Relaxed structures from a DFT study of cyclo[CCHCHCHCHCH] adsorbed on Mo(111)

They can include metastable forms and reference structures, such as a clean host or a free molecule. Learned potentials proposed many of the starting structures, and made any amorphous part.

A slab (C6H5Mo84), relaxed in rev-vdW-DF2 with the first 42 atoms held:
95
Lattice="11.7814 0 0 -5.8907 10.203 0 0 0 25" pbc="T T F"
Mo 9.257 0.486 6
Mo 1.683 1.943 6
Mo 5.891 3.401 6
Mo -1.683 4.859 6
Mo 2.525 6.316 6
Mo 6.732 7.774 6
Mo -0.841 9.231 6
Mo 6.732 0.972 6.909
Mo -0.841 2.429 6.909
Mo 3.366 3.887 6.909
Mo 7.574 5.344 6.909
Mo 0 6.802 6.909
Mo 4.208 8.26 6.909
Mo -3.366 9.717 6.909
Mo 0 0 7.818
Mo 4.208 1.458 7.818
Mo 8.415 2.915 7.818
Mo 0.842 4.373 7.818
Mo 5.049 5.83 7.818
Mo -2.525 7.288 7.818
Mo 1.683 8.745 7.818
Mo 9.257 0.486 8.727
Mo 1.683 1.943 8.727
Mo 5.891 3.401 8.727
Mo -1.683 4.859 8.727
Mo 2.525 6.316 8.727
Mo 6.732 7.774 8.727
Mo -0.841 9.231 8.727
Mo 6.732 0.972 9.636
Mo -0.841 2.429 9.636
Mo 3.366 3.887 9.636
Mo 7.574 5.344 9.636
Mo 0 6.802 9.636
Mo 4.208 8.26 9.636
Mo -3.366 9.717 9.636
Mo 0 0 10.545
Mo 4.208 1.458 10.545
Mo 8.415 2.915 10.545
Mo 0.842 4.373 10.545
Mo 5.049 5.83 10.545
Mo -2.525 7.288 10.545
Mo 1.683 8.745 10.545
Mo 9.256 0.487 11.465
Mo 1.683 1.944 11.47
Mo 5.889 3.402 11.469
Mo -1.687 4.86 11.459
Mo 2.524 6.316 11.469
Mo 6.734 7.773 11.466
Mo -0.84 9.23 11.466
Mo 6.726 0.967 12.39
Mo -0.842 2.433 12.395
Mo 3.373 3.88 12.369
Mo 7.563 5.342 12.387
Mo -0.003 6.79 12.394
Mo 4.208 8.249 12.393
Mo -3.36 9.719 12.395
Mo 4.199 1.478 13.292
Mo 8.411 2.913 13.293
Mo 0.85 4.368 13.292
Mo 5.031 5.807 13.296
Mo -2.528 7.291 13.291
Mo 1.676 8.748 13.298
Mo 5.882 10.198 13.294
Mo 1.673 1.949 14.223
Mo 5.895 3.393 14.239
Mo 2.511 6.303 14.22
Mo 9.255 0.484 14.266
Mo -1.702 4.866 14.251
Mo 6.72 7.764 14.261
Mo -0.851 9.238 14.27
Mo 6.722 0.979 15.027
Mo -0.83 2.447 15.024
Mo 7.553 5.34 15.019
Mo 0 6.776 15.023
Mo 4.196 8.235 15.019
Mo -3.37 9.733 15.019
Mo 3.358 3.877 15.101
Mo 8.421 2.922 15.739
Mo -2.538 7.29 15.738
Mo 1.675 8.751 15.738
Mo 5.874 10.173 15.737
Mo 4.267 1.411 15.836
Mo 0.793 4.379 15.841
Mo 5.109 5.84 15.83
C 2.482 4.026 17.165
H 2.167 1.894 17.439
C 2.926 2.684 17.447
C 3.473 5.043 17.419
H 3.127 6.087 17.411
C 4.207 2.386 18.038
C 4.754 4.76 18.023
C 5.11 3.432 18.303
H 4.381 1.405 18.498
H 5.345 5.57 18.468
H 6.059 3.215 18.798

A slab (C6H5Mo84), relaxed in rev-vdW-DF2 with the first 42 atoms held:
95
Lattice="11.7814 0 0 -5.8907 10.203 0 0 0 25" pbc="T T F"
Mo 9.257 0.486 6
Mo 1.683 1.943 6
Mo 5.891 3.401 6
Mo -1.683 4.859 6
Mo 2.525 6.316 6
Mo 6.732 7.774 6
Mo -0.841 9.231 6
Mo 6.732 0.972 6.909
Mo -0.841 2.429 6.909
Mo 3.366 3.887 6.909
Mo 7.574 5.344 6.909
Mo 0 6.802 6.909
Mo 4.208 8.26 6.909
Mo -3.366 9.717 6.909
Mo 0 0 7.818
Mo 4.208 1.458 7.818
Mo 8.415 2.915 7.818
Mo 0.842 4.373 7.818
Mo 5.049 5.83 7.818
Mo -2.525 7.288 7.818
Mo 1.683 8.745 7.818
Mo 9.257 0.486 8.727
Mo 1.683 1.943 8.727
Mo 5.891 3.401 8.727
Mo -1.683 4.859 8.727
Mo 2.525 6.316 8.727
Mo 6.732 7.774 8.727
Mo -0.841 9.231 8.727
Mo 6.732 0.972 9.636
Mo -0.841 2.429 9.636
Mo 3.366 3.887 9.636
Mo 7.574 5.344 9.636
Mo 0 6.802 9.636
Mo 4.208 8.26 9.636
Mo -3.366 9.717 9.636
Mo 0 0 10.545
Mo 4.208 1.458 10.545
Mo 8.415 2.915 10.545
Mo 0.842 4.373 10.545
Mo 5.049 5.83 10.545
Mo -2.525 7.288 10.545
Mo 1.683 8.745 10.545
Mo 9.255 0.486 11.461
Mo 1.68 1.94 11.466
Mo 5.891 3.406 11.466
Mo -1.682 4.858 11.473
Mo 2.523 6.312 11.471
Mo 6.723 7.774 11.462
Mo -0.837 9.231 11.459
Mo 6.732 0.975 12.391
Mo -0.841 2.422 12.396
Mo 3.369 3.883 12.399
Mo 7.563 5.35 12.4
Mo 0.001 6.797 12.391
Mo 4.2 8.252 12.387
Mo -3.37 9.715 12.379
Mo 11.771 0.014 13.297
Mo 4.196 1.449 13.29
Mo 8.403 2.925 13.281
Mo 0.837 4.364 13.287
Mo 5.068 5.832 13.314
Mo -2.54 7.282 13.255
Mo 1.662 8.725 13.295
Mo -1.708 4.868 14.194
Mo 6.729 7.791 14.236
Mo -0.862 9.223 14.219
Mo 9.232 0.47 14.26
Mo 1.674 1.963 14.296
Mo 5.889 3.396 14.27
Mo 2.504 6.283 14.287
Mo 6.702 0.954 15.013
Mo 3.407 3.863 15.028
Mo 4.193 8.257 15.011
Mo -3.377 9.695 15.014
Mo -0.874 2.413 15.063
Mo -0.027 6.792 15.079
Mo 7.566 5.361 15.153
Mo 4.195 1.438 15.744
Mo 1.693 8.762 15.741
Mo 5.863 10.189 15.748
Mo 8.441 2.919 15.756
Mo 0.875 4.363 15.781
Mo 4.996 5.865 15.767
Mo -2.565 7.372 15.836
C -0.808 5.204 16.773
C -1.774 4.084 17.069
C 8.586 4.48 17.305
C 8.312 5.924 17.53
C -1.053 6.465 17.462
H -0.214 7.054 17.849
H -1.373 3.42 17.852
C -2.373 6.776 17.936
H 8.017 3.835 18.009
H 7.345 6.159 17.988
H -2.543 7.603 18.63

A slab (C6H5Mo84), relaxed in rev-vdW-DF2 with the first 42 atoms held:
95
Lattice="11.7814 0 0 -5.8907 10.203 0 0 0 25" pbc="T T F"
Mo 9.257 0.486 6
Mo 1.683 1.943 6
Mo 5.891 3.401 6
Mo -1.683 4.859 6
Mo 2.525 6.316 6
Mo 6.732 7.774 6
Mo -0.841 9.231 6
Mo 6.732 0.972 6.909
Mo -0.841 2.429 6.909
Mo 3.366 3.887 6.909
Mo 7.574 5.344 6.909
Mo 0 6.802 6.909
Mo 4.208 8.26 6.909
Mo -3.366 9.717 6.909
Mo 0 0 7.818
Mo 4.208 1.458 7.818
Mo 8.415 2.915 7.818
Mo 0.842 4.373 7.818
Mo 5.049 5.83 7.818
Mo -2.525 7.288 7.818
Mo 1.683 8.745 7.818
Mo 9.257 0.486 8.727
Mo 1.683 1.943 8.727
Mo 5.891 3.401 8.727
Mo -1.683 4.859 8.727
Mo 2.525 6.316 8.727
Mo 6.732 7.774 8.727
Mo -0.841 9.231 8.727
Mo 6.732 0.972 9.636
Mo -0.841 2.429 9.636
Mo 3.366 3.887 9.636
Mo 7.574 5.344 9.636
Mo 0 6.802 9.636
Mo 4.208 8.26 9.636
Mo -3.366 9.717 9.636
Mo 0 0 10.545
Mo 4.208 1.458 10.545
Mo 8.415 2.915 10.545
Mo 0.842 4.373 10.545
Mo 5.049 5.83 10.545
Mo -2.525 7.288 10.545
Mo 1.683 8.745 10.545
Mo 9.252 0.488 11.482
Mo 1.683 1.942 11.456
Mo 5.893 3.4 11.469
Mo -1.683 4.851 11.464
Mo 2.53 6.319 11.462
Mo 6.723 7.768 11.463
Mo -0.843 9.232 11.46
Mo 6.734 0.963 12.414
Mo -0.844 2.414 12.392
Mo 3.368 3.883 12.384
Mo 7.568 5.338 12.392
Mo -0.005 6.792 12.382
Mo 4.206 8.255 12.409
Mo -3.369 9.709 12.388
Mo 4.21 1.448 13.289
Mo 8.423 2.912 13.308
Mo 0.841 4.37 13.274
Mo 5.038 5.847 13.309
Mo -2.536 7.288 13.288
Mo 1.691 8.743 13.266
Mo 5.871 10.187 13.261
Mo 1.682 1.914 14.236
Mo 9.253 0.444 14.306
Mo 5.901 3.405 14.276
Mo -1.706 4.857 14.258
Mo 2.509 6.316 14.266
Mo 6.732 7.786 14.264
Mo -0.817 9.215 14.262
Mo -0.764 2.482 15.024
Mo 3.356 3.872 15
Mo 7.565 5.363 15.028
Mo -0.034 6.767 15.003
Mo -3.371 9.707 15.015
Mo 6.69 1.002 15.069
Mo 4.228 8.202 15.168
Mo 4.162 1.469 15.745
Mo 0.863 4.376 15.745
Mo -2.533 7.292 15.745
Mo 8.364 2.934 15.782
Mo 5.05 5.759 15.77
Mo 1.628 8.612 15.762
Mo 5.873 10.169 15.805
C 8.423 0.866 16.593
C 9.869 1.228 16.762
H 10.096 2.356 16.994
C 2.103 9.971 17.464
C 10.721 0.404 17.613
C 4.468 9.192 17.628
C 3.039 8.927 17.722
H 1.139 9.996 17.986
H 5.115 8.507 18.183
H -0.38 0.847 18.348
H 2.729 8.054 18.307

A slab (C6H5Mo84), relaxed in rev-vdW-DF2 with the first 42 atoms held:
95
Lattice="11.7814 0 0 -5.8907 10.203 0 0 0 25" pbc="T T F"
Mo 9.257 0.486 6
Mo 1.683 1.943 6
Mo 5.891 3.401 6
Mo -1.683 4.859 6
Mo 2.525 6.316 6
Mo 6.732 7.774 6
Mo -0.841 9.231 6
Mo 6.732 0.972 6.909
Mo -0.841 2.429 6.909
Mo 3.366 3.887 6.909
Mo 7.574 5.344 6.909
Mo 0 6.802 6.909
Mo 4.208 8.26 6.909
Mo -3.366 9.717 6.909
Mo 0 0 7.818
Mo 4.208 1.458 7.818
Mo 8.415 2.915 7.818
Mo 0.842 4.373 7.818
Mo 5.049 5.83 7.818
Mo -2.525 7.288 7.818
Mo 1.683 8.745 7.818
Mo 9.257 0.486 8.727
Mo 1.683 1.943 8.727
Mo 5.891 3.401 8.727
Mo -1.683 4.859 8.727
Mo 2.525 6.316 8.727
Mo 6.732 7.774 8.727
Mo -0.841 9.231 8.727
Mo 6.732 0.972 9.636
Mo -0.841 2.429 9.636
Mo 3.366 3.887 9.636
Mo 7.574 5.344 9.636
Mo 0 6.802 9.636
Mo 4.208 8.26 9.636
Mo -3.366 9.717 9.636
Mo 0 0 10.545
Mo 4.208 1.458 10.545
Mo 8.415 2.915 10.545
Mo 0.842 4.373 10.545
Mo 5.049 5.83 10.545
Mo -2.525 7.288 10.545
Mo 1.683 8.745 10.545
Mo 9.258 0.477 11.465
Mo 1.681 1.945 11.471
Mo 5.889 3.402 11.458
Mo -1.677 4.864 11.457
Mo 2.519 6.31 11.473
Mo 6.733 7.775 11.462
Mo -0.842 9.235 11.464
Mo 6.73 0.974 12.373
Mo -0.845 2.416 12.383
Mo 3.377 3.896 12.407
Mo 7.576 5.347 12.372
Mo 0.01 6.799 12.407
Mo 4.2 8.25 12.406
Mo -3.365 9.717 12.384
Mo 4.185 1.486 13.299
Mo 8.42 2.92 13.279
Mo 0.848 4.369 13.29
Mo 5.037 5.822 13.278
Mo -2.509 7.286 13.289
Mo 1.677 8.743 13.293
Mo 5.869 10.176 13.3
Mo 5.903 3.412 14.221
Mo -1.684 4.87 14.247
Mo 6.737 7.765 14.238
Mo 9.227 0.46 14.275
Mo 1.658 1.945 14.268
Mo 2.544 6.333 14.317
Mo -0.828 9.233 14.268
Mo 6.703 1.049 15.001
Mo -0.878 2.386 15.003
Mo 7.581 5.345 15.007
Mo -3.374 9.714 15.004
Mo -0.039 6.777 15.114
Mo 4.232 8.261 15.139
Mo 3.399 3.83 15.164
Mo 8.434 2.934 15.738
Mo 0.748 4.328 15.745
Mo 0.027 0.002 15.759
Mo 4.204 1.404 15.762
Mo 5.199 5.816 15.826
Mo -2.55 7.308 15.755
Mo 1.553 8.917 15.761
C 1.876 6.073 16.512
C 2.64 7.279 16.85
C 2.386 4.761 17.106
C 3.997 7.182 17.421
C 3.796 4.703 17.507
H 2.052 8.069 17.482
H 1.742 4.205 17.834
C 4.495 5.906 17.874
H 4.375 8.065 17.946
H 4.112 3.796 18.035
H 5.318 5.861 18.592

A slab (C6H5Mo84), relaxed in rev-vdW-DF2 with the first 42 atoms held:
95
Lattice="11.7814 0 0 -5.8907 10.203 0 0 0 25" pbc="T T F"
Mo 9.257 0.486 6
Mo 1.683 1.943 6
Mo 5.891 3.401 6
Mo -1.683 4.859 6
Mo 2.525 6.316 6
Mo 6.732 7.774 6
Mo -0.841 9.231 6
Mo 6.732 0.972 6.909
Mo -0.841 2.429 6.909
Mo 3.366 3.887 6.909
Mo 7.574 5.344 6.909
Mo 0 6.802 6.909
Mo 4.208 8.26 6.909
Mo -3.366 9.717 6.909
Mo 0 0 7.818
Mo 4.208 1.458 7.818
Mo 8.415 2.915 7.818
Mo 0.842 4.373 7.818
Mo 5.049 5.83 7.818
Mo -2.525 7.288 7.818
Mo 1.683 8.745 7.818
Mo 9.257 0.486 8.727
Mo 1.683 1.943 8.727
Mo 5.891 3.401 8.727
Mo -1.683 4.859 8.727
Mo 2.525 6.316 8.727
Mo 6.732 7.774 8.727
Mo -0.841 9.231 8.727
Mo 6.732 0.972 9.636
Mo -0.841 2.429 9.636
Mo 3.366 3.887 9.636
Mo 7.574 5.344 9.636
Mo 0 6.802 9.636
Mo 4.208 8.26 9.636
Mo -3.366 9.717 9.636
Mo 0 0 10.545
Mo 4.208 1.458 10.545
Mo 8.415 2.915 10.545
Mo 0.842 4.373 10.545
Mo 5.049 5.83 10.545
Mo -2.525 7.288 10.545
Mo 1.683 8.745 10.545
Mo 9.258 0.48 11.467
Mo 1.686 1.944 11.472
Mo 5.894 3.405 11.475
Mo -1.689 4.854 11.469
Mo 2.519 6.311 11.458
Mo 6.742 7.78 11.466
Mo -0.846 9.231 11.464
Mo 6.732 0.961 12.376
Mo -0.838 2.421 12.399
Mo 3.356 3.886 12.372
Mo 7.581 5.348 12.388
Mo -0.008 6.793 12.386
Mo 4.208 8.247 12.394
Mo -3.365 9.718 12.407
Mo 5.047 5.837 13.241
Mo 4.212 1.477 13.298
Mo 8.403 2.914 13.285
Mo 0.844 4.362 13.297
Mo -2.542 7.269 13.302
Mo 1.685 8.736 13.29
Mo 5.886 10.198 13.305
Mo 5.897 3.422 14.213
Mo 2.524 6.32 14.225
Mo 6.71 7.763 14.24
Mo 9.268 0.481 14.279
Mo 1.716 1.921 14.286
Mo -1.696 4.827 14.286
Mo -0.876 9.219 14.273
Mo 6.723 0.925 14.997
Mo -0.83 2.402 15.033
Mo -0.007 6.79 15.01
Mo 4.206 8.227 15.048
Mo -3.371 9.705 15.04
Mo 3.344 3.911 15.055
Mo 7.563 5.337 15.095
Mo 0.776 4.377 15.747
Mo 1.657 8.722 15.743
Mo 4.345 1.548 15.81
Mo 8.39 2.795 15.764
Mo -2.494 7.312 15.751
Mo 5.887 10.197 15.752
Mo 4.997 5.856 15.888
C 5.006 3.46 16.772
C 6.461 3.908 16.843
H 7.102 3.059 17.303
C 6.717 5.233 17.433
C 4.057 4.321 17.46
H 3.036 3.94 17.618
H 7.767 5.514 17.623
C 4.383 5.556 18.115
C 5.717 6.011 18.099
H 3.603 6.112 18.635
H 6.003 6.943 18.584
